Relaxed point defects in Nb5Ge (Cmmm)

Each is one defect in a periodic cell, named by the atoms that it adds and removes. Nearby atoms may have rearranged, and its site needn't be the most stable one. Unless it was free, the lattice is the bulk crystal's, which may come from another functional.

One interstitial Co atom (CoGe12Nb60), relaxed in LDA with the lattice free:
73
Lattice="-6.6529 6.7155 -6.7831 -6.6529 -6.7155 -6.7831 -26.6115 0 -13.5663" pbc="T T T"
Ge -37.715 0 -25.545
Nb -35.625 0 -23.809
Ge -33.551 0 -22.26
Nb -31.061 -4.416 -20.355
Nb -31.863 0 -20.355
Co -29.691 0 -20.355
Nb -26.624 0 -20.355
Nb -31.061 4.416 -20.355
Nb -28.838 -4.552 -18.665
Nb -31.043 -2.145 -18.705
Ge -24.403 0 -18.713
Nb -31.043 2.145 -18.705
Nb -28.838 4.552 -18.665
Nb -26.602 -2.183 -18.64
Nb -26.602 2.183 -18.64
Ge -28.61 0 -18.437
Nb -26.63 -4.447 -16.97
Nb -24.405 -2.247 -16.959
Nb -24.405 2.246 -16.959
Nb -26.63 4.447 -16.97
Nb -28.832 -2.255 -16.946
Nb -26.489 0 -16.908
Nb -22.319 0 -16.901
Nb -28.832 2.255 -16.946
Nb -26.629 -2.17 -15.266
Nb -22.185 -2.163 -15.262
Ge -19.981 0 -15.3
Nb -26.629 2.17 -15.266
Nb -22.185 2.163 -15.262
Nb -24.39 -4.571 -15.222
Ge -24.41 0 -15.165
Nb -24.39 4.57 -15.222
Nb -22.117 -4.429 -13.572
Nb -17.759 -4.441 -13.572
Nb -19.941 -2.218 -13.572
Nb -15.556 -2.215 -13.572
Nb -22.17 0 -13.572
Nb -17.768 0 -13.572
Nb -13.344 0 -13.572
Nb -19.941 2.218 -13.572
Nb -15.556 2.215 -13.572
Nb -22.117 4.429 -13.572
Nb -17.759 4.441 -13.572
Nb -15.573 -4.535 -11.859
Nb -13.323 -2.17 -11.878
Nb -17.747 -2.135 -11.86
Ge -15.54 0 -11.855
Nb -17.747 2.135 -11.86
Nb -13.323 2.17 -11.878
Nb -15.573 4.535 -11.859
Ge -19.981 0 -11.844
Nb -13.324 -4.447 -10.174
Nb -15.526 -2.255 -10.198
Nb -11.099 -2.247 -10.185
Nb -13.183 0 -10.236
Nb -11.099 2.246 -10.185
Nb -15.526 2.255 -10.198
Nb -13.324 4.447 -10.174
Nb -17.768 0 -10.1
Ge -15.305 0 -8.707
Nb -11.094 -4.581 -8.501
Nb -13.296 -2.183 -8.504
Nb -8.92 -2.18 -8.502
Nb -13.296 2.183 -8.504
Nb -8.92 2.18 -8.502
Nb -11.094 4.58 -8.501
Ge -11.097 0 -8.43
Nb -6.754 -2.274 -6.789
Nb -8.861 0 -6.789
Nb -6.754 2.274 -6.789
Ge -6.939 0 -4.884
Nb -4.462 0 -3.478
Ge -2.234 0 -1.722
